Relaxed surfaces of TiPb2O4 (P42/mbc)

Miller indices refer to the conventional cell with roughly a = 8.8 Å, c = 6.1 Å. A slab's termination, or an adsorbate's site, needn't be the most stable one. Unless it was free, the lattice is the bulk crystal's, which may come from another functional.

A (111) slab (48 O, 24 Pb and 12 Ti atoms), relaxed in r2SCAN+U with the first 34 atoms held:
84
Lattice="10.5831 0 0 3.4508 10.0047 0 0 0 28.2232" pbc="T T F"
O 8.696 2.427 11.658
O 11.363 2.737 11.852
Pb 4.278 5.337 11.9
Pb 6.536 2.372 12.015
O 10.034 4.972 12.063
O 2.117 5.282 12.257
Pb 2.648 1.787 12.806
O 7.797 9.516 12.866
Ti 9.836 3.24 13.035
O 7.409 6.644 13.035
Ti 6.27 8.242 13.035
O 5.13 9.84 13.035
O 4.567 7.214 13.203
Pb 13.553 9.561 13.264
O 6.971 1.197 13.812
O 8.133 3.617 14.006
Pb 11.732 6.076 14.054
O 9.813 1.632 14.217
Pb 9.665 9.177 14.169
O 10.975 4.052 14.411
Pb 7.844 5.693 14.96
O 6.247 8.04 15.02
Ti 8.11 2.009 15.189
O 5.684 5.414 15.189
Ti 4.544 7.012 15.189
O 3.405 8.61 15.189
Pb 4.715 3.462 15.418
O 3.017 5.738 15.357
O 8.696 9.972 15.966
O 7.912 0.277 16.16
Pb 11.41 2.877 16.208
Pb 6.536 9.917 16.323
O 6.583 2.512 16.372
O 9.25 2.822 16.565
O 2.32 5.253 7.425
Pb 6.307 3.734 7.611
Pb 10.736 5.358 7.819
O 5.019 2.045 8.016
O 10.823 9.434 8.469
O 5.024 5.233 8.713
Pb 2.987 1.682 8.85
Ti 6.237 0.705 8.921
O 7.41 2.297 9.004
Ti 3.133 5.391 9.002
O 7.993 9.682 9.036
Pb 5.421 7.603 9.102
O 10.482 3.777 9.404
Pb 9.486 1.795 9.706
O 11.682 6.059 9.713
O 2.727 3.915 10.01
O 3.648 6.886 10.151
Pb 11.383 8.283 10.384
O 6.266 0.462 10.8
O 3.499 1.113 10.906
Ti 11.535 4.43 10.923
O 9.236 7.856 10.878
Ti 7.998 9.406 10.867
O 6.47 8.135 11.027
Pb 8.198 5.941 11.09
Pb 13.199 9.313 17.133
O 4.344 7.118 17.196
Ti 6.411 0.819 17.3
O 3.864 4.136 17.317
O 12.161 7.397 17.345
O 11.68 4.787 17.423
Ti 2.816 5.847 17.356
Pb 10.014 6.971 17.839
O 7.166 8.368 18.072
O 4.636 1.334 18.213
Pb 8.46 3.454 18.517
O 9.714 9.195 18.51
O 7.464 1.472 18.819
Pb 5.392 7.651 19.121
O 10.536 2.952 19.219
O 2.82 5.571 19.187
Ti 7.681 9.863 19.221
Ti 11.709 4.544 19.303
Pb 4.376 3.567 19.373
O 2.339 0.016 19.51
O 10.574 5.82 19.754
O 2.343 3.204 20.207
Pb 10.66 9.896 20.404
Pb 1.056 1.515 20.612
O 8.494 10 20.798

A (110) slab (32 O, 16 Pb and 8 Ti atoms), relaxed in r2SCAN+U with the first 16 atoms held:
56
Lattice="6.0432 0 0 0 12.2867 0 0 0 26.8222" pbc="T T F"
Pb 0 0.082 11.549
Pb 3.022 6.061 11.549
O 0 2.921 11.635
O 3.022 3.223 11.635
O 1.511 9.215 12.302
O 4.532 9.215 12.302
Pb 0 8.006 13.329
Pb 3.022 10.424 13.329
Pb 3.022 1.862 13.493
Pb 0 4.281 13.493
O 1.511 3.072 14.52
O 4.532 3.072 14.52
O 3.022 9.064 15.187
O 0 9.366 15.187
Pb 3.022 6.226 15.273
Pb 0 12.204 15.273
Pb 3.022 7.767 7.794
Pb 0 10.663 7.794
O 1.511 9.215 8.335
O 4.532 9.215 8.335
Pb 3.022 0.35 9.009
Pb 0 5.793 9.009
O 3.022 2.834 9.105
O 0 3.31 9.105
O 3.022 7.883 10.097
O 0 10.547 10.097
O 1.489 1.074 10.339
O 4.555 1.074 10.339
Ti 1.511 3.072 10.27
Ti 4.532 3.072 10.27
O 1.533 5.069 10.339
O 4.51 5.069 10.339
O 0 7.975 10.436
Ti 1.511 9.215 10.371
Ti 4.532 9.215 10.371
O 3.022 10.455 10.436
O 3.022 1.832 16.386
O 0 4.312 16.386
Ti 1.511 3.072 16.451
Ti 4.532 3.072 16.451
O 1.533 7.217 16.483
O 4.51 7.217 16.483
O 1.489 11.213 16.483
O 4.555 11.213 16.483
Ti 1.511 9.215 16.552
Ti 4.532 9.215 16.552
O 0 1.739 16.725
O 3.022 4.404 16.725
O 0 8.977 17.717
O 3.022 9.453 17.717
Pb 0 6.493 17.813
Pb 3.022 11.937 17.813
O 1.511 3.072 18.487
O 4.532 3.072 18.487
Pb 0 1.624 19.029
Pb 3.022 4.52 19.029

A (100) slab (32 O, 16 Pb and 8 Ti atoms), relaxed in r2SCAN+U with the first 36 atoms held:
56
Lattice="6.0432 0 0 0 8.688 0 0 0 33.6699" pbc="T T F"
Pb 0 7.313 11.578
Pb 3.022 1.259 11.694
O 1.511 5.732 11.707
O 4.532 5.732 11.707
O 1.511 1.388 13.275
O 4.532 1.388 13.275
Pb 3.022 5.603 13.288
Pb 0 2.969 13.404
O 3.022 7.879 13.64
O 0 7.665 13.854
Ti 1.511 0 14.663
Ti 4.532 0 14.663
O 0 1.023 15.472
O 3.022 0.809 15.686
Pb 0 5.719 15.922
Pb 3.022 3.085 16.038
O 1.511 7.3 16.051
O 4.532 7.3 16.051
O 1.511 2.956 17.619
O 4.532 2.956 17.619
Pb 3.022 7.429 17.632
Pb 0 1.375 17.748
O 3.022 5.153 17.984
O 0 5.367 18.198
Ti 1.511 4.344 19.007
Ti 4.532 4.344 19.007
O 0 3.321 19.816
O 3.022 3.535 20.03
Pb 0 7.313 20.266
Pb 3.022 1.259 20.382
O 1.511 5.732 20.395
O 4.532 5.732 20.395
O 1.511 1.388 21.963
O 4.532 1.388 21.963
Pb 3.022 5.603 21.976
Pb 0 2.969 22.092
Pb 3.022 3.863 7.483
O 1.536 3.043 8.818
O 4.507 3.043 8.818
Pb 0 1.632 9.339
O 3.022 5.192 9.305
O 0 5.317 9.593
Ti 1.513 4.442 10.282
Ti 4.53 4.442 10.282
O 0 3.18 11.068
O 3.022 3.521 11.33
O 3.022 7.865 22.34
O 0 7.524 22.602
Ti 1.513 0.098 23.388
Ti 4.53 0.098 23.388
O 0 0.973 24.076
Pb 0 5.976 24.331
O 3.022 0.848 24.365
O 1.536 7.387 24.852
O 4.507 7.387 24.852
Pb 3.022 8.207 26.187

A (101) slab (48 O, 24 Pb and 12 Ti atoms), relaxed in r2SCAN+U with the first 28 atoms held:
84
Lattice="8.688 0 0 0 10.5831 0 0 0 28.6876" pbc="T T F"
O 7.3 3.612 12.311
O 5.367 6.237 12.325
O 5.732 8.904 12.311
O 7.879 0.77 12.447
Pb 5.603 0.481 12.648
Pb 1.375 5.868 12.582
Ti 0 2.473 13.104
Ti 4.344 7.764 13.104
Pb 5.719 4.369 13.625
Pb 1.259 9.756 13.559
O 3.535 9.467 13.76
O 1.388 1.333 13.896
O 1.023 4 13.882
O 2.956 6.625 13.896
O 5.732 0.046 14.792
O 7.665 2.671 14.806
O 7.3 5.338 14.792
O 5.153 7.787 14.928
Pb 2.969 2.302 15.063
Pb 7.429 7.498 15.129
Ti 0 4.198 15.584
Ti 4.344 9.49 15.584
Pb 3.085 6.19 16.039
Pb 7.313 0.803 16.106
O 0.809 5.901 16.24
O 3.321 0.434 16.362
O 1.388 3.059 16.377
O 2.956 8.35 16.377
O 4.806 5.487 7.111
O 7.93 10.58 7.219
Pb 5.635 7.482 7.534
O 5.618 2.809 7.574
Pb 0.732 2.117 7.741
Pb 1.484 6.566 7.656
O 7.947 7.701 8.042
Ti 4.472 4.051 8.134
Pb 6.055 0.806 8.333
O 1.754 8.627 8.317
Ti 8.664 9.391 8.363
O 2.781 3.208 8.507
O 1.221 0.51 9.091
O 2.949 6.106 9.195
O 7.621 1.92 9.514
O 5.438 7.198 9.7
O 5.113 4.368 9.894
Pb 3.084 9.42 10.005
O 7.743 9.785 9.957
Pb 7.405 4.071 10.157
Ti 4.073 6.063 10.587
Ti 0.131 0.699 10.711
Pb 3.064 2.716 10.758
Pb 7.098 7.698 11.077
O 0.836 2.43 11.307
O 1.459 10.113 11.407
O 3.251 7.604 11.474
O 3 4.755 11.578
O 5.688 1.916 17.11
O 5.437 9.65 17.214
O 7.229 7.141 17.281
O 7.852 4.241 17.38
Pb 1.59 9.556 17.611
Pb 5.624 3.954 17.929
Ti 8.557 5.971 17.977
Ti 4.615 0.608 18.101
Pb 1.283 2.6 18.531
O 0.945 7.469 18.73
Pb 5.604 7.834 18.682
O 3.575 2.303 18.793
O 3.25 10.056 18.988
O 1.067 4.751 19.174
O 5.739 0.565 19.493
O 7.467 6.161 19.596
O 5.907 3.463 20.18
Ti 0.024 7.863 20.325
Pb 2.633 5.865 20.355
O 6.934 8.627 20.371
Ti 4.216 2.62 20.553
O 0.741 9.553 20.646
Pb 7.956 4.554 20.946
Pb 7.204 0.105 21.032
O 3.07 3.862 21.114
Pb 3.053 9.772 21.153
O 0.758 6.674 21.469
O 3.882 1.184 21.576

A (101) slab (80 O, 40 Pb and 20 Ti atoms), relaxed in r2SCAN+U with the first 28 atoms held:
140
Lattice="8.688 0 0 0 10.5831 0 0 0 38.6097" pbc="T T F"
O 5.732 1.771 17.272
O 7.3 7.063 17.272
O 5.367 9.688 17.287
O 7.879 4.221 17.408
Pb 1.375 9.319 17.543
Pb 5.603 3.932 17.61
Ti 4.344 0.632 18.065
Ti 0 5.924 18.065
Pb 1.259 2.624 18.52
Pb 5.719 7.82 18.586
O 3.535 2.334 18.721
O 1.023 7.451 18.843
O 1.388 4.784 18.857
O 2.956 10.076 18.857
O 5.732 3.497 19.753
O 7.665 6.122 19.767
O 7.3 8.788 19.753
O 5.153 0.655 19.889
Pb 2.969 5.753 20.024
Pb 7.429 0.366 20.09
Ti 4.344 2.357 20.545
Ti 0 7.649 20.545
Pb 3.085 9.64 21
Pb 7.313 4.253 21.067
O 0.809 9.351 21.201
O 2.956 1.218 21.338
O 3.321 3.885 21.323
O 1.388 6.51 21.338
O 4.819 5.49 7.124
O 7.995 10.533 7.21
Pb 5.705 7.468 7.522
O 5.705 2.814 7.58
Pb 0.82 2.058 7.733
Pb 1.5 6.538 7.657
Ti 4.533 4.033 8.135
O 8.011 7.665 8.083
Pb 6.135 0.796 8.331
O 1.817 8.589 8.314
Ti 0.046 9.376 8.378
O 2.859 3.168 8.513
O 1.286 0.452 9.098
O 2.925 6.044 9.241
O 7.728 1.908 9.472
O 5.446 7.205 9.688
O 5.179 4.384 9.882
O 7.78 9.777 9.95
Pb 3.118 9.408 10.019
Pb 7.478 4.061 10.085
Ti 4.102 6.055 10.567
Ti 0.182 0.691 10.746
Pb 3.133 2.667 10.752
Pb 7.122 7.729 11.057
O 0.921 2.401 11.33
O 1.487 10.076 11.439
O 3.257 7.569 11.485
O 3.129 4.697 11.624
O 7.32 3.566 12.202
O 5.394 6.289 12.346
O 5.688 8.905 12.251
O 7.883 0.776 12.392
Pb 1.437 5.787 12.517
Pb 5.592 0.461 12.658
Ti 0.023 2.471 13.136
Ti 4.365 7.726 13.113
Pb 5.71 4.348 13.522
Pb 1.32 9.667 13.597
O 3.56 9.496 13.788
O 1.343 1.273 13.927
O 1.007 3.978 13.891
O 2.928 6.626 13.906
O 5.775 0.007 14.784
O 7.652 2.656 14.775
O 7.28 5.304 14.776
O 5.148 7.773 14.945
Pb 2.941 2.289 15.041
Pb 7.42 7.468 15.117
Ti 8.666 4.205 15.59
Ti 4.349 9.485 15.589
Pb 3.082 6.186 16.036
Pb 7.322 0.801 16.112
O 0.797 5.891 16.234
O 3.331 0.436 16.361
O 1.372 3.045 16.372
O 2.952 8.349 16.375
O 5.357 2.553 22.249
O 5.736 5.223 22.235
O 7.316 10.527 22.238
O 7.891 7.682 22.375
Pb 1.366 2.189 22.497
Pb 5.606 7.386 22.573
Ti 4.339 4.087 23.021
Ti 0.022 9.368 23.02
Pb 1.268 6.105 23.493
Pb 5.747 0.7 23.569
O 3.54 5.799 23.665
O 1.036 0.334 23.835
O 2.913 2.982 23.825
O 1.408 8.268 23.834
O 7.345 1.716 24.682
O 5.76 6.947 24.703
O 7.681 9.595 24.718
O 5.128 4.077 24.822
Pb 7.368 3.905 25.013
Pb 2.978 9.224 25.087
Ti 8.665 0.518 25.474
Ti 4.323 5.847 25.497
Pb 3.096 2.529 25.952
Pb 7.251 7.786 26.093
O 0.805 2.214 26.217
O 3.294 7.283 26.264
O 3 4.668 26.359
O 1.368 10.006 26.407
O 5.559 8.875 26.986
O 5.431 6.003 27.125
O 7.201 3.496 27.17
O 7.767 0.589 27.279
Pb 1.566 5.844 27.552
Pb 5.555 0.322 27.857
Ti 8.506 2.298 27.864
Ti 4.586 7.518 28.042
Pb 1.21 9.511 28.525
Pb 5.57 4.164 28.59
O 0.908 3.796 28.66
O 3.509 9.189 28.728
O 3.242 6.367 28.921
O 0.96 1.081 29.138
O 5.763 7.529 29.369
O 7.402 2.538 29.512
O 5.829 10.405 30.097
Ti 8.642 4.196 30.232
Pb 2.553 2.194 30.279
O 6.871 4.983 30.296
O 0.677 5.908 30.527
Ti 4.155 9.539 30.475
Pb 7.868 0.932 30.876
O 2.983 0.176 31.03
Pb 7.188 7.035 30.953
Pb 2.983 6.105 31.088
O 0.693 3.04 31.4
O 3.869 8.083 31.486

A (112) slab (64 O, 32 Pb and 16 Ti atoms), relaxed in r2SCAN+U with the first 40 atoms held:
112
Lattice="12.2867 0 0 0 13.6924 0 0 0 25.6788" pbc="T T F"
Pb 1.862 4.075 11.447
Pb 10.424 10.921 11.447
O 1.109 0.578 11.484
Ti 3.072 0.578 11.484
O 5.034 0.578 11.484
Ti 9.215 0.578 11.484
Pb 10.424 3.927 11.52
Ti 3.072 7.424 11.484
O 7.252 7.424 11.484
Ti 9.215 7.424 11.484
O 11.178 7.424 11.484
Pb 1.862 10.773 11.52
Pb 6.061 2.33 12.306
O 3.223 2.407 12.268
O 3.072 5.663 12.35
Pb 6.226 9.176 12.306
O 9.064 9.253 12.268
O 9.215 12.509 12.35
O 10.511 1.38 12.773
O 1.776 8.226 12.773
O 7.919 1.109 12.906
O 4.367 7.955 12.906
O 9.215 3.672 13.329
O 3.072 10.519 13.329
O 2.921 0.082 13.411
Pb 0.082 0.159 13.373
O 9.366 6.928 13.411
Pb 12.204 7.005 13.373
O 1.109 1.911 14.195
Ti 3.072 1.911 14.195
O 5.034 1.911 14.195
Ti 9.215 1.911 14.195
Pb 8.006 5.261 14.231
Pb 4.281 5.408 14.159
Ti 3.072 8.757 14.195
O 7.252 8.757 14.195
Ti 9.215 8.757 14.195
O 11.178 8.757 14.195
Pb 4.281 12.107 14.231
Pb 8.006 12.254 14.159
Pb 11.391 4.938 6.857
Pb 0.896 11.784 6.857
O 9.595 0.231 7.763
O 2.692 7.077 7.763
O 10.797 6.728 8.017
O 1.49 13.574 8.017
O 9.592 4.346 8.151
O 0.799 4.807 8.198
O 2.695 11.192 8.151
O 11.487 11.653 8.198
Pb 8.407 1.952 8.54
O 7.508 6.527 8.471
Pb 3.88 8.798 8.54
O 4.779 13.373 8.471
Ti 2.216 5.708 8.806
Ti 9.209 6.007 8.807
Ti 10.07 12.554 8.806
Ti 3.078 12.853 8.807
Pb 4.438 2.462 8.967
Pb 7.849 9.308 8.967
Pb 0.256 1.17 9.501
O 3.278 4.282 9.531
Pb 12.03 8.016 9.501
O 9.008 11.128 9.531
O 2.847 1.271 9.71
O 9.439 8.117 9.71
O 7.833 0.314 10.184
Pb 6.224 5.831 10.249
O 4.453 7.16 10.184
Pb 6.063 12.677 10.249
O 1.588 6.543 10.34
O 10.698 13.389 10.34
O 9.483 2.247 10.467
O 2.804 9.093 10.467
O 9.109 5.626 10.668
O 3.177 12.473 10.668
O 2.966 3.709 15.01
O 9.321 10.555 15.01
O 8.947 0.242 15.212
O 3.339 7.088 15.212
O 7.732 2.792 15.339
O 4.555 9.638 15.339
Pb 0.081 3.504 15.43
Pb 12.206 10.35 15.43
O 10.597 2.175 15.495
O 1.69 9.022 15.495
O 3.296 1.218 15.969
O 8.991 8.064 15.969
O 9.422 5.053 16.148
O 2.865 11.899 16.148
Pb 5.887 1.319 16.178
Pb 6.4 8.165 16.178
Pb 1.706 0.027 16.712
Pb 10.581 6.873 16.712
Ti 3.065 3.328 16.872
Ti 8.36 3.627 16.873
Ti 9.221 10.174 16.872
Ti 3.927 10.473 16.873
Pb 10.023 0.537 17.139
Pb 2.264 7.383 17.139
O 1.364 2.808 17.207
O 10.922 9.654 17.207
O 6.943 4.528 17.481
O 3.449 4.99 17.528
O 5.344 11.374 17.481
O 8.838 11.836 17.528
O 4.654 2.607 17.662
O 7.633 9.453 17.662
O 8.835 2.258 17.915
O 3.452 9.105 17.915
Pb 5.247 4.397 18.821
Pb 7.039 11.243 18.821

A (221) slab (64 O, 32 Pb and 16 Ti atoms), relaxed in r2SCAN+U with the first 52 atoms held:
112
Lattice="12.2867 0 0 6.1433 13.5581 0 0 0 28.2446" pbc="T T F"
O 9.064 1.799 11.598
Pb 6.226 1.76 11.675
O 3.072 3.448 11.688
Ti 9.215 13.423 12.069
O 13.396 13.423 12.069
Ti 15.358 13.423 12.069
O 17.321 13.423 12.069
O 9.215 9.84 12.449
Pb 12.369 11.528 12.462
O 15.207 11.489 12.539
O 1.776 1.28 12.619
Pb 10.424 8.028 12.68
Pb 14.149 7.954 12.826
O 4.367 1.143 12.888
O 9.366 4.492 12.967
Pb 12.204 4.453 13.044
O 3.072 6.142 13.057
Ti 3.072 2.559 13.438
O 7.252 2.559 13.438
Ti 9.215 2.559 13.438
O 11.178 2.559 13.438
Pb 12.204 0.664 13.831
O 9.215 12.534 13.818
O 9.366 0.625 13.908
O 4.367 3.974 13.988
Pb 8.006 10.722 14.049
Pb 16.568 10.647 14.196
O 1.776 3.837 14.257
O 9.064 7.186 14.336
Pb 6.226 7.147 14.413
O 15.358 8.835 14.426
Ti 3.072 5.252 14.807
O 7.252 5.252 14.807
Ti 9.215 5.252 14.807
O 11.178 5.252 14.807
O 3.072 1.669 15.187
Pb 6.226 3.357 15.2
O 9.064 3.318 15.277
O 14.063 6.667 15.357
Pb 10.424 13.415 15.418
O 4.367 6.531 15.626
Pb 14.149 13.341 15.565
O 9.366 9.88 15.706
Pb 12.204 9.841 15.782
O 15.358 11.529 15.795
O 7.252 7.946 16.176
Ti 9.215 7.946 16.176
O 11.178 7.946 16.176
Ti 15.358 7.946 16.176
O 3.072 4.363 16.557
O 9.366 6.012 16.646
Pb 12.204 6.051 16.569
Pb 8.092 9.86 7.736
O 9.301 8.079 7.984
O 13.945 7.924 8.288
Pb 13.319 5.881 8.541
Pb 12.974 9.94 8.639
O 9.373 11.392 8.863
O 15.244 9.992 8.987
Pb 10.666 13.108 9.095
O 4.955 7.861 9.169
O 11.518 6.672 9.447
Ti 15.513 8.102 9.479
Ti 10.09 7.729 9.551
O 7.745 9.681 9.939
O 14.942 6.281 10.077
Pb 5.881 12.562 10.234
O 3.077 0.766 10.271
O 10.585 9.328 10.283
O 15.562 12.628 10.296
Pb 1.623 2.346 10.491
O 13.392 10.603 10.728
Ti 9.124 10.665 10.689
Ti 15.379 10.842 10.685
O 5.063 10.651 10.828
O 9.124 6.913 11.008
Pb 5.987 8.676 10.987
Pb 8.399 4.873 11.082
O 10.565 12.242 11.191
O 15.566 8.746 11.257
Pb 4.186 5.337 11.363
O 7.98 12.079 11.464
O 4.307 9.29 16.78
Pb 1.957 2.474 16.882
O 9.007 12.623 16.987
O 14.008 9.127 17.053
O 9.306 0.898 17.237
Pb 10.031 2.938 17.162
Pb 6.3 12.693 17.257
O 7.224 10.718 17.417
O 11.182 10.765 17.516
Ti 9.194 10.526 17.56
Ti 15.449 10.704 17.556
Pb 4.52 5.465 17.754
O 9.011 8.741 17.949
O 15.353 7.045 17.974
Pb 6.406 8.807 18.011
O 13.988 12.04 17.962
O 3.488 1.529 18.168
O 16.828 11.688 18.306
Ti 8.34 0.081 18.694
O 6.912 1.139 18.797
Ti 9.06 13.267 18.765
Pb 13.907 8.261 19.149
O 7.331 13.508 19.075
O 9.329 11.377 19.258
O 15.2 9.977 19.382
Pb 11.6 11.429 19.606
Pb 5.111 1.93 19.704
O 10.628 13.445 19.957
O 15.272 13.29 20.261
Pb 16.481 11.509 20.509

A (201) slab (48 O, 24 Pb and 12 Ti atoms), relaxed in r2SCAN+U with the first 32 atoms held:
84
Lattice="8.688 0 0 0 14.8849 0 0 0 25.772" pbc="T T F"
O 5.732 4.326 10.877
O 7.3 11.769 10.877
O 2.956 0.253 11.368
O 1.388 7.695 11.368
Pb 7.313 5.478 11.864
Pb 5.719 12.92 11.864
O 5.153 1.692 11.953
Ti 4.344 3.516 12.004
O 7.879 9.135 11.953
Ti 0 10.959 12.004
Pb 7.429 1.487 12.239
O 3.321 5.215 12.229
Pb 5.603 8.929 12.239
O 1.023 12.658 12.229
O 5.732 6.78 12.641
O 7.3 14.222 12.641
O 2.956 2.706 13.131
O 1.388 10.149 13.131
Pb 3.085 0.557 13.533
O 5.367 4.271 13.543
Pb 1.259 7.999 13.533
O 7.665 11.713 13.543
O 0.809 0.351 13.819
Ti 4.344 5.97 13.768
O 3.535 7.794 13.819
Ti 0 13.412 13.768
Pb 1.375 4.008 13.908
Pb 2.969 11.451 13.908
O 7.3 1.791 14.405
O 5.732 9.233 14.405
O 2.956 5.16 14.895
O 1.388 12.602 14.895
O 7.889 6.35 7.272
O 5.143 13.793 7.272
Pb 6.782 0.116 8.193
Pb 6.25 7.558 8.193
Pb 6.043 3.984 8.735
Ti 0.173 6.062 8.718
Pb 6.989 11.427 8.735
Ti 4.171 13.505 8.718
O 3.304 0.35 8.856
Pb 1.603 3.141 8.923
O 1.04 7.792 8.856
Pb 2.741 10.584 8.923
O 5.752 1.83 9.042
O 1.968 5.278 8.978
O 7.28 9.272 9.042
O 2.376 12.721 8.978
O 8.25 4.239 9.207
O 4.782 11.682 9.207
O 7.587 6.831 9.985
O 5.445 14.274 9.985
Ti 4.243 1.173 10.203
Ti 0.101 8.616 10.203
O 3.47 2.905 10.317
O 0.874 10.347 10.317
Pb 3.106 6.644 10.399
Pb 1.238 14.086 10.399
Pb 5.582 2.842 15.373
Pb 7.45 10.285 15.373
O 5.218 6.581 15.455
O 7.814 14.024 15.455
Ti 8.587 0.87 15.569
Ti 4.445 8.313 15.569
O 1.101 2.655 15.788
O 3.243 10.097 15.788
O 0.438 5.247 16.565
O 3.906 12.689 16.565
O 1.408 0.214 16.73
O 2.936 7.656 16.73
O 6.72 4.208 16.794
Pb 7.085 6.345 16.849
O 6.312 11.65 16.794
Pb 5.947 13.787 16.849
O 7.648 1.693 16.916
O 5.384 9.136 16.916
Pb 2.645 5.502 17.037
Pb 1.699 12.944 17.037
Ti 8.515 3.424 17.054
Ti 4.517 10.866 17.054
Pb 2.438 1.928 17.579
Pb 1.906 9.37 17.579
O 0.799 3.136 18.5
O 3.545 10.578 18.5

A (211) slab (64 O, 32 Pb and 16 Ti atoms), relaxed in r2SCAN+U with the first 56 atoms held:
112
Lattice="10.5831 0 0 3.6815 13.1882 0 0 0 29.9189" pbc="T T F"
O 2.842 3.631 11.915
O 2.117 0.453 11.986
O 13.54 13.157 12.332
O 5.684 3.352 12.44
Ti 2.819 5.536 12.508
Ti 4.659 12.13 12.508
O 10.537 7.721 12.576
Pb 6.44 1.322 12.764
O 6.187 10.871 12.765
O 2.62 7.491 12.86
Pb 8.376 7.889 12.896
O 3.52 10.62 13.03
Pb 10.006 4.238 13.199
Pb 11.943 10.959 13.156
Pb 2.553 1.98 13.495
Pb 4.489 8.701 13.451
O 10.975 2.319 13.62
Pb 6.119 5.049 13.755
O 11.875 5.448 13.79
O 8.309 2.068 13.885
Pb 8.055 11.617 13.886
Ti 9.836 0.808 14.142
O 3.958 5.218 14.075
Ti 11.676 7.402 14.142
O 8.812 9.587 14.21
O 4.636 12.97 14.319
O 11.653 9.308 14.735
O 12.378 12.486 14.664
O 9.974 7.363 15.184
O 9.25 4.185 15.254
O 6.408 3.701 15.6
O 2.233 7.084 15.709
Ti 8.11 2.675 15.776
Ti 9.951 9.269 15.776
O 7.086 11.453 15.844
O 9.637 1.415 16.033
Pb 2.989 5.054 16.033
O 9.753 11.223 16.128
Pb 4.926 11.622 16.164
O 6.971 1.164 16.299
Pb 4.81 1.503 16.424
Pb 6.556 7.971 16.467
Pb 11.621 12.433 16.72
Pb 9.685 5.712 16.763
O 7.524 6.051 16.889
Pb 2.668 8.782 17.023
O 8.424 9.18 17.059
Pb 0.923 2.161 17.155
O 4.858 5.8 17.154
O 11.09 8.951 17.343
Ti 6.385 4.541 17.411
Ti 8.226 11.135 17.411
O 1.679 0.131 17.478
O 8.087 3.514 17.587
O 5.246 3.03 17.933
O 8.203 13.041 18.003
Pb 5.18 4.242 7.698
O 6.223 2.377 7.821
O 9.141 9.399 8.528
O 6.916 6.841 8.782
O 9.586 12.936 8.767
O 3.581 3.932 9.243
Pb 8.245 5.184 9.168
O 6.303 9.369 9.201
Ti 6.193 1.376 9.319
Ti 7.989 8.409 9.401
Pb 4.839 7.504 9.623
O 6.188 4.287 9.806
Pb 2.944 0.34 9.886
Pb 1.569 3.754 10.036
Pb 9.658 11.059 9.962
O 9.19 6.951 10.111
Pb 9.649 0.625 10.297
O 7.578 11.681 10.415
O 4.783 1.777 10.472
Pb 11.28 7.702 10.534
O 7.62 1.286 10.646
O 4.825 11.58 10.679
Ti 6.243 10.307 10.835
Ti 4.75 3.874 10.851
O 12.174 5.711 10.938
O 8.039 9.243 11.107
O 5.286 8.655 11.432
O 4.439 5.644 11.459
O 5.758 8.016 18.487
O 6.605 11.027 18.46
O 3.005 7.428 18.812
O 9.453 10.96 18.981
Ti 4.801 6.364 19.084
Ti 6.295 12.798 19.068
O 6.22 5.091 19.24
O 10.326 2.197 19.273
O 2.579 1.706 19.447
Pb 10.348 8.969 19.385
O 3.467 4.99 19.504
Pb 8.297 2.858 19.622
O 12.437 9.72 19.807
Pb 9.475 12.917 19.883
Pb 4.419 3.143 20.033
Pb 11.969 5.612 19.957
O 4.856 12.384 20.113
Pb 6.206 9.167 20.295
Ti 3.056 8.263 20.518
Ti 1.17 2.107 20.6
O 4.742 7.303 20.718
O 7.463 12.74 20.676
Pb 13.382 11.487 20.751
O 4.128 9.83 21.137
O 1.459 3.735 21.151
O 12.486 7.272 21.391
O 1.14 1.106 22.098
Pb 5.864 12.429 22.221
